Relaxed surfaces of La3Pd4P4 (Immm)

Miller indices refer to the conventional cell with roughly a = 4.1 Å, b = 4.2 Å, c = 24.4 Å. A slab's termination, or an adsorbate's site, needn't be the most stable one. Unless it was free, the lattice is the bulk crystal's, which may come from another functional.

A (114) slab with H added as an adsorbate (1 H, 24 La, 32 P and 32 Pd atoms), relaxed in r2SCAN with the first 44 atoms held:
89
Lattice="11.8659 0 0 -2.9803 13.6011 0 0 0 25.0989" pbc="T T F"
P 1.387 7.416 6.688
P 7.32 7.416 6.688
La -1.54 8.397 7.044
La 4.393 8.397 7.044
P 3.115 11.154 6.97
P 9.048 11.154 6.97
Pd 1.413 1.4 7.285
Pd 7.346 1.4 7.285
La -0.083 12.261 7.303
La 5.85 12.261 7.303
Pd 0.117 5.552 7.493
Pd 2.879 5.635 7.461
Pd 6.05 5.552 7.493
Pd 8.812 5.635 7.461
P 2.766 13.302 7.501
P 8.699 13.302 7.501
Pd 1.396 9.611 7.55
Pd 7.329 9.611 7.55
La 4.465 2.749 7.652
La 10.398 2.749 7.652
P 1.553 3.628 8.029
P 7.486 3.628 8.029
P 4.471 6.093 9.189
P 10.404 6.093 9.189
Pd 4.468 0.109 9.541
Pd 10.401 0.109 9.541
P 0.034 9.934 9.48
P 5.967 9.934 9.48
La 1.495 7.11 9.818
La 7.428 7.11 9.818
Pd -0.036 4.202 9.984
Pd 5.897 4.202 9.984
Pd 2.997 4.269 9.975
Pd 8.93 4.269 9.975
La 2.919 10.997 9.969
La 8.852 10.997 9.969
La 1.473 1.358 10.23
La 7.405 1.358 10.23
Pd -1.504 8.258 10.232
Pd 4.429 8.258 10.232
P -0.118 12.088 10.373
P 5.815 12.088 10.373
P 4.432 2.271 10.654
P 10.364 2.271 10.654
P 1.53 4.839 11.932
P 7.457 4.849 11.955
P 9.025 8.641 12.231
P 3.061 8.65 12.2
La 4.482 5.776 12.376
La 10.425 5.772 12.403
Pd -1.463 12.47 12.362
Pd 4.466 12.477 12.366
Pd 0.076 2.925 12.61
Pd 2.963 2.868 12.649
Pd 5.961 2.924 12.61
Pd 8.853 2.874 12.648
La 0.037 9.726 12.629
La 5.966 9.743 12.629
La 4.454 0.011 12.784
La 10.388 0.027 12.779
Pd 1.486 7.009 13.028
Pd 7.406 7.029 13.015
P 2.934 10.792 13.129
P 8.854 10.795 13.112
P 1.491 1.035 13.418
P 7.407 1.045 13.412
P 10.381 3.497 14.516
P 4.414 3.476 14.582
La 1.453 4.416 14.946
La 7.464 4.425 15.005
P 0.16 7.341 15.047
P 6.017 7.444 14.959
Pd 1.535 11.096 15.044
Pd 7.473 11.125 15.038
Pd 3.091 1.478 15.145
Pd 9.003 1.49 15.13
Pd -0.115 1.568 15.096
Pd 5.841 1.557 15.117
Pd 4.512 5.684 15.326
La 8.94 8.422 15.338
La 3.015 8.46 15.286
Pd 10.36 5.692 15.446
La -1.444 12.309 15.542
P -0.171 9.516 15.618
P 5.772 9.572 15.635
La 4.496 12.316 15.561
P 1.575 13.292 15.908
P 7.505 13.315 15.914
H 8.881 6.116 16.284

A (114) slab with H added as an adsorbate (1 H, 24 La, 32 P and 32 Pd atoms), relaxed in r2SCAN with the first 44 atoms held:
89
Lattice="11.8659 0 0 -2.9803 13.6011 0 0 0 25.0989" pbc="T T F"
P 1.387 7.416 6.688
P 7.32 7.416 6.688
La -1.54 8.397 7.044
La 4.393 8.397 7.044
P 3.115 11.154 6.97
P 9.048 11.154 6.97
Pd 1.413 1.4 7.285
Pd 7.346 1.4 7.285
La -0.083 12.261 7.303
La 5.85 12.261 7.303
Pd 0.117 5.552 7.493
Pd 2.879 5.635 7.461
Pd 6.05 5.552 7.493
Pd 8.812 5.635 7.461
P 2.766 13.302 7.501
P 8.699 13.302 7.501
Pd 1.396 9.611 7.55
Pd 7.329 9.611 7.55
La 4.465 2.749 7.652
La 10.398 2.749 7.652
P 1.553 3.628 8.029
P 7.486 3.628 8.029
P 4.471 6.093 9.189
P 10.404 6.093 9.189
Pd 4.468 0.109 9.541
Pd 10.401 0.109 9.541
P 0.034 9.934 9.48
P 5.967 9.934 9.48
La 1.495 7.11 9.818
La 7.428 7.11 9.818
Pd -0.036 4.202 9.984
Pd 5.897 4.202 9.984
Pd 2.997 4.269 9.975
Pd 8.93 4.269 9.975
La 2.919 10.997 9.969
La 8.852 10.997 9.969
La 1.473 1.358 10.23
La 7.405 1.358 10.23
Pd -1.504 8.258 10.232
Pd 4.429 8.258 10.232
P -0.118 12.088 10.373
P 5.815 12.088 10.373
P 4.432 2.271 10.654
P 10.364 2.271 10.654
P 1.509 4.857 11.946
P 7.456 4.848 11.953
P 3.109 8.644 12.229
P 9.008 8.632 12.217
La 4.468 5.754 12.367
La 10.413 5.766 12.362
Pd -1.463 12.456 12.358
Pd 4.473 12.495 12.364
Pd 2.926 2.832 12.64
Pd 0.026 2.895 12.65
Pd 5.989 2.92 12.6
Pd 8.911 2.885 12.634
La 0.046 9.739 12.636
La 5.988 9.739 12.626
La 4.425 0.019 12.793
La 10.415 0.016 12.779
Pd 1.467 7.053 13.013
Pd 7.409 7.011 13.062
P 2.94 10.806 13.112
P 8.886 10.777 13.125
P 1.483 1.007 13.38
P 7.419 1.06 13.465
P 4.332 3.493 14.591
P 10.375 3.496 14.596
La 7.406 4.367 14.937
La 1.47 4.456 14.97
Pd 1.567 11.129 15.034
Pd 7.497 11.099 15.036
Pd 9.105 1.53 15.096
Pd 5.733 1.582 15.063
P 0.181 7.442 15.057
P 6.144 7.415 15.109
Pd 0.048 1.53 15.322
Pd 2.961 1.539 15.34
Pd 4.533 5.725 15.309
Pd 10.437 5.74 15.296
La 3.056 8.462 15.275
La 8.982 8.468 15.298
La 4.502 12.324 15.528
P 5.784 9.562 15.624
La -1.424 12.338 15.583
P -0.13 9.575 15.652
P 7.482 13.298 15.83
P 1.531 13.318 15.881
H 1.494 2.268 16.131

A (114) slab with H added as an adsorbate (1 H, 24 La, 32 P and 32 Pd atoms), relaxed in r2SCAN with the first 44 atoms held:
89
Lattice="11.8659 0 0 -2.9803 13.6011 0 0 0 25.0989" pbc="T T F"
P 1.387 7.416 6.688
P 7.32 7.416 6.688
La -1.54 8.397 7.044
La 4.393 8.397 7.044
P 3.115 11.154 6.97
P 9.048 11.154 6.97
Pd 1.413 1.4 7.285
Pd 7.346 1.4 7.285
La -0.083 12.261 7.303
La 5.85 12.261 7.303
Pd 0.117 5.552 7.493
Pd 2.879 5.635 7.461
Pd 6.05 5.552 7.493
Pd 8.812 5.635 7.461
P 2.766 13.302 7.501
P 8.699 13.302 7.501
Pd 1.396 9.611 7.55
Pd 7.329 9.611 7.55
La 4.465 2.749 7.652
La 10.398 2.749 7.652
P 1.553 3.628 8.029
P 7.486 3.628 8.029
P 4.471 6.093 9.189
P 10.404 6.093 9.189
Pd 4.468 0.109 9.541
Pd 10.401 0.109 9.541
P 0.034 9.934 9.48
P 5.967 9.934 9.48
La 1.495 7.11 9.818
La 7.428 7.11 9.818
Pd -0.036 4.202 9.984
Pd 5.897 4.202 9.984
Pd 2.997 4.269 9.975
Pd 8.93 4.269 9.975
La 2.919 10.997 9.969
La 8.852 10.997 9.969
La 1.473 1.358 10.23
La 7.405 1.358 10.23
Pd -1.504 8.258 10.232
Pd 4.429 8.258 10.232
P -0.118 12.088 10.373
P 5.815 12.088 10.373
P 4.432 2.271 10.654
P 10.364 2.271 10.654
P 1.522 4.864 11.943
P 7.448 4.853 11.942
P 9.011 8.639 12.213
P 3.091 8.655 12.236
La 4.481 5.774 12.375
La 10.413 5.777 12.365
Pd -1.449 12.465 12.368
Pd 4.478 12.468 12.364
Pd 0.058 2.941 12.616
Pd 2.976 2.87 12.61
Pd 8.886 2.865 12.615
La 0.05 9.729 12.634
La 5.99 9.731 12.621
Pd 5.97 2.92 12.653
La 4.462 0.031 12.77
La 10.399 0.023 12.777
Pd 1.49 7.024 13.052
Pd 7.415 7.012 13.057
P 2.911 10.817 13.116
P 8.873 10.79 13.114
P 1.476 1.04 13.394
P 7.434 1.037 13.398
P 4.399 3.505 14.605
P 10.331 3.506 14.564
La 1.489 4.391 14.935
La 7.42 4.381 14.948
Pd 7.508 11.112 15.041
Pd 3.085 1.468 15.111
Pd 9.007 1.503 15.143
Pd -0.104 1.588 15.097
Pd 5.846 1.561 15.109
P 6.145 7.425 15.101
P 0.187 7.452 15.069
Pd 1.592 11.149 15.093
Pd 4.534 5.741 15.316
Pd 10.474 5.73 15.313
La 3.051 8.491 15.298
La 8.997 8.469 15.287
La -1.473 12.321 15.511
La 4.564 12.322 15.507
P 5.789 9.569 15.62
P -0.134 9.593 15.658
P 7.522 13.317 15.913
P 1.583 13.341 16.021
H 1.537 13.351 17.446

A (114) slab with S added as an adsorbate (24 La, 32 P, 32 Pd and 1 S atoms), relaxed in r2SCAN with the first 44 atoms held:
89
Lattice="11.8659 0 0 -2.9803 13.6011 0 0 0 25.0989" pbc="T T F"
P 1.387 7.416 6.688
P 7.32 7.416 6.688
La -1.54 8.397 7.044
La 4.393 8.397 7.044
P 3.115 11.154 6.97
P 9.048 11.154 6.97
Pd 1.413 1.4 7.285
Pd 7.346 1.4 7.285
La -0.083 12.261 7.303
La 5.85 12.261 7.303
Pd 0.117 5.552 7.493
Pd 2.879 5.635 7.461
Pd 6.05 5.552 7.493
Pd 8.812 5.635 7.461
P 2.766 13.302 7.501
P 8.699 13.302 7.501
Pd 1.396 9.611 7.55
Pd 7.329 9.611 7.55
La 4.465 2.749 7.652
La 10.398 2.749 7.652
P 1.553 3.628 8.029
P 7.486 3.628 8.029
P 4.471 6.093 9.189
P 10.404 6.093 9.189
Pd 4.468 0.109 9.541
Pd 10.401 0.109 9.541
P 0.034 9.934 9.48
P 5.967 9.934 9.48
La 1.495 7.11 9.818
La 7.428 7.11 9.818
Pd -0.036 4.202 9.984
Pd 5.897 4.202 9.984
Pd 2.997 4.269 9.975
Pd 8.93 4.269 9.975
La 2.919 10.997 9.969
La 8.852 10.997 9.969
La 1.473 1.358 10.23
La 7.405 1.358 10.23
Pd -1.504 8.258 10.232
Pd 4.429 8.258 10.232
P -0.118 12.088 10.373
P 5.815 12.088 10.373
P 4.432 2.271 10.654
P 10.364 2.271 10.654
P 7.465 4.842 11.938
P 1.532 4.854 11.969
P 8.931 8.673 12.134
P 3.085 8.644 12.245
La 4.496 5.789 12.422
La 10.414 5.789 12.367
Pd -1.47 12.491 12.363
Pd 4.47 12.46 12.355
Pd 0.008 2.918 12.594
Pd 6.041 2.929 12.603
Pd 8.931 2.871 12.641
La 0.023 9.746 12.624
La 5.955 9.719 12.626
Pd 2.86 2.914 12.709
La 4.461 0.026 12.768
La 10.387 0.003 12.785
Pd 7.439 7.008 13.019
Pd 1.516 7.011 13.059
P 2.906 10.794 13.097
P 8.913 10.77 13.156
P 1.473 1.046 13.441
P 7.434 1.027 13.396
P 4.478 3.469 14.464
P 10.346 3.469 14.598
P -0.114 7.542 14.725
La 7.408 4.408 14.96
P 6.086 7.338 14.998
Pd 1.528 11.143 15.016
Pd 7.449 11.1 15.015
Pd -0.131 1.537 15.109
Pd 3.122 1.46 15.106
Pd 8.997 1.478 15.145
Pd 5.853 1.563 15.085
La 1.532 4.426 15.137
Pd 10.472 5.671 15.33
La 8.932 8.477 15.283
Pd 4.544 5.595 15.478
La 2.96 8.389 15.483
P 5.768 9.496 15.615
La -1.44 12.311 15.579
La 4.487 12.291 15.554
P -0.114 9.563 15.72
P 1.599 13.32 15.929
P 7.486 13.277 15.903
S 2.692 6.125 16.967

A (114) slab (24 La, 32 P and 32 Pd atoms), relaxed in r2SCAN with the first 44 atoms held:
88
Lattice="11.8659 0 0 -2.9803 13.6011 0 0 0 25.0989" pbc="T T F"
P 1.387 7.416 6.688
P 7.32 7.416 6.688
La -1.54 8.397 7.044
La 4.393 8.397 7.044
P 3.115 11.154 6.97
P 9.048 11.154 6.97
Pd 1.413 1.4 7.285
Pd 7.346 1.4 7.285
La -0.083 12.261 7.303
La 5.85 12.261 7.303
Pd 0.117 5.552 7.493
Pd 2.879 5.635 7.461
Pd 6.05 5.552 7.493
Pd 8.812 5.635 7.461
P 2.766 13.302 7.501
P 8.699 13.302 7.501
Pd 1.396 9.611 7.55
Pd 7.329 9.611 7.55
La 4.465 2.749 7.652
La 10.398 2.749 7.652
P 1.553 3.628 8.029
P 7.486 3.628 8.029
P 4.471 6.093 9.189
P 10.404 6.093 9.189
Pd 4.468 0.109 9.541
Pd 10.401 0.109 9.541
P 0.034 9.934 9.48
P 5.967 9.934 9.48
La 1.495 7.11 9.818
La 7.428 7.11 9.818
Pd -0.036 4.202 9.984
Pd 5.897 4.202 9.984
Pd 2.997 4.269 9.975
Pd 8.93 4.269 9.975
La 2.919 10.997 9.969
La 8.852 10.997 9.969
La 1.473 1.358 10.23
La 7.405 1.358 10.23
Pd -1.504 8.258 10.232
Pd 4.429 8.258 10.232
P -0.118 12.088 10.373
P 5.815 12.088 10.373
P 4.432 2.271 10.654
P 10.364 2.271 10.654
P 1.523 4.857 11.945
P 7.453 4.859 11.944
P 3.089 8.644 12.223
P 9.023 8.643 12.223
La 4.481 5.774 12.368
La 10.414 5.773 12.365
Pd -1.456 12.473 12.368
Pd 4.476 12.475 12.368
Pd 0.055 2.929 12.615
Pd 2.958 2.863 12.626
Pd 5.986 2.929 12.617
Pd 8.88 2.866 12.623
La 0.056 9.733 12.633
La 5.986 9.735 12.632
La 4.458 0.018 12.783
La 10.392 0.021 12.781
Pd 1.487 7.019 13.058
Pd 7.418 7.02 13.056
P 2.941 10.798 13.121
P 8.872 10.796 13.119
P 1.482 1.039 13.411
P 7.414 1.04 13.412
P 4.398 3.499 14.573
P 10.33 3.5 14.564
La 1.486 4.381 14.945
La 7.419 4.383 14.947
Pd 1.576 11.122 15.048
Pd 7.508 11.121 15.048
Pd 3.073 1.491 15.141
Pd 9.007 1.493 15.139
Pd -0.1 1.58 15.107
Pd 5.834 1.577 15.109
P 0.204 7.431 15.094
P 6.137 7.43 15.092
Pd 4.538 5.728 15.316
Pd 10.473 5.727 15.313
La 3.055 8.47 15.294
La 8.99 8.47 15.29
P -0.14 9.578 15.634
P 5.792 9.577 15.633
La -1.422 12.332 15.556
La 4.51 12.333 15.557
P 1.586 13.314 15.914
P 7.518 13.315 15.911
